Relaxed crystal structures

La2Si2O7 (P-1), relaxed in r2SCAN0:
{"group": "P-1", "cell": {"a": 6.792, "b": 6.846, "c": 12.463, "alpha": 82.78, "beta": 88.25, "gamma": 88.89}, "sites": [["La", "2i", 0.0811, 0.3339, 0.1559], ["La", "2i", 0.2373, 0.7163, 0.3515], ["La", "2i", 0.3226, 0.2632, 0.8614], ["La", "2i", 0.3692, 0.8669, 0.6394], ["Si", "2i", 0.1624, 0.8138, 0.0883], ["Si", "2i", 0.1635, 0.1945, 0.412], ["Si", "2i", 0.2268, 0.3956, 0.6067], ["Si", "2i", 0.4302, 0.7849, 0.8961], ["O", "2i", 0.0034, 0.3265, 0.9518], ["O", "2i", 0.0172, 0.8663, 0.6544], ["O", "2i", 0.0606, 0.9802, 0.1499], ["O", "2i", 0.0771, 0.4157, 0.7084], ["O", "2i", 0.0931, 0.2832, 0.5243], ["O", "2i", 0.2941, 0.6396, 0.8383], ["O", "2i", 0.2971, 0.3522, 0.3366], ["O", "2i", 0.2991, 0.903, 0.9825], ["O", "2i", 0.3028, 0.5968, 0.5422], ["O", "2i", 0.3081, 0.67, 0.1651], ["O", "2i", 0.3071, 0.006, 0.4471], ["O", "2i", 0.3811, 0.3143, 0.0451], ["O", "2i", 0.402, 0.2506, 0.6529], ["O", "2i", 0.489, 0.9623, 0.804]]}

LaAsO4 (P6222), relaxed in r2SCAN0:
{"group": "P6_222", "cell": {"a": 7.355, "c": 6.71}, "sites": [["La", "3c", 0.5, 0, 0], ["As", "3d", 0.5, 0, 0.5], ["O", "12k", 0.445, 0.1419, 0.343]]}

La2W3O12 (Pbcn), relaxed in r2SCAN0:
{"group": "Pnca", "cell": {"a": 10.532, "b": 14.715, "c": 10.456}, "sites": [["La", "8d", 0.472, 0.3828, 0.2494], ["W", "4c", 0.25, 0, 0.4758], ["W", "8d", 0.112, 0.3593, 0.3866], ["O", "8d", 0.0841, 0.1374, 0.0528], ["O", "8d", 0.144, 0.0618, 0.3785], ["O", "8d", 0.0288, 0.2671, 0.3187], ["O", "8d", 0.3355, 0.4241, 0.0735], ["O", "8d", 0.0594, 0.4615, 0.3173], ["O", "8d", 0.2759, 0.347, 0.3575]]}

La2W3O12 (P-421m), relaxed in r2SCAN0:
{"group": "P-42_1m", "cell": {"a": 7.669, "c": 10.959}, "sites": [["La", "4e", 0.1916, 0.6916, 0.2619], ["W", "4e", 0.2097, 0.7097, 0.6447], ["W", "2a", 0, 0, 0], ["O", "4e", 0.1978, 0.6978, 0.4851], ["O", "4e", 0.369, 0.869, 0.6884], ["O", "8f", 0.2732, 0.5061, 0.7025], ["O", "8f", 0.0429, 0.8179, 0.0932]]}

La2W3O12 (Ia-3d), relaxed in r2SCAN0:
{"group": "Ia-3d", "cell": {"a": 14.357}, "sites": [["La", "16a", 0, 0, 0], ["W", "24d", 0.375, 0, 0.25], ["O", "96h", 0.9464, 0.0334, 0.1558]]}

La2W3O12 (C222), relaxed in r2SCAN0:
{"group": "C222", "cell": {"a": 7.609, "b": 13.114, "c": 7.074}, "sites": [["La", "4k", 0.25, 0.25, 0.6806], ["W", "2d", 0, 0, 0.5], ["W", "4k", 0.25, 0.25, 0.1553], ["O", "8l", 0.8612, 0.0807, 0.3683], ["O", "8l", 0.4316, 0.2264, 0.3104], ["O", "8l", 0.2834, 0.3482, 0.9941]]}

CaWO4 (I41/a), relaxed in r2SCAN0:
{"group": "I4_1/a", "origin": 2, "cell": {"a": 5.223, "c": 11.29}, "sites": [["Ca", "4b", 0, 0.25, 0.625], ["W", "4a", 0, 0.25, 0.125], ["O", "16f", 0.1529, 0.0099, 0.2107]]}

La3Re5O22 (R-3), relaxed in r2SCAN0:
{"group": "R-3", "cell": {"a": 5.751, "c": 51.091}, "sites": [["La", "3a", 0, 0, 0], ["La", "6c", "2/3", "1/3", 0.1437], ["Re", "6c", "2/3", "1/3", 0.034], ["Re", "6c", 0, 0, 0.0925], ["Re", "3b", 0, 0, 0.5], ["O", "6c", "2/3", "1/3", 0.0663], ["O", "6c", 0, 0, 0.0582], ["O", "18f", 0.3931, 0.043, 0.0223], ["O", "18f", 0.3109, 0.2301, 0.1035], ["O", "18f", 0.6294, 0.7208, 0.1473]]}

La2W3O12 (P-1), relaxed in r2SCAN0:
{"group": "P-1", "cell": {"a": 10.281, "b": 6.125, "c": 11.389, "alpha": 80.85, "beta": 107.15, "gamma": 72.47}, "sites": [["La", "2i", 0.5948, 0.0591, 0.7509], ["La", "2i", 0.012, 0.8345, 0.7378], ["W", "2i", 0.8407, 0.3978, 0.8727], ["W", "2i", 0.2605, 0.1584, 0.8695], ["W", "2i", 0.3167, 0.7438, 0.5594], ["O", "2i", 0.8148, 0.6838, 0.7782], ["O", "2i", 0.6707, 0.3666, 0.8316], ["O", "2i", 0.953, 0.1693, 0.8308], ["O", "2i", 0.9151, 0.3516, 0.0385], ["O", "2i", 0.2292, 0.9097, 0.8271], ["O", "2i", 0.1233, 0.4249, 0.7605], ["O", "2i", 0.4269, 0.1541, 0.8568], ["O", "2i", 0.2712, 0.1506, 0.0279], ["O", "2i", 0.4321, 0.8738, 0.6433], ["O", "2i", 0.4082, 0.4348, 0.5955], ["O", "2i", 0.1509, 0.816, 0.5859], ["O", "2i", 0.2624, 0.8774, 0.3922]]}
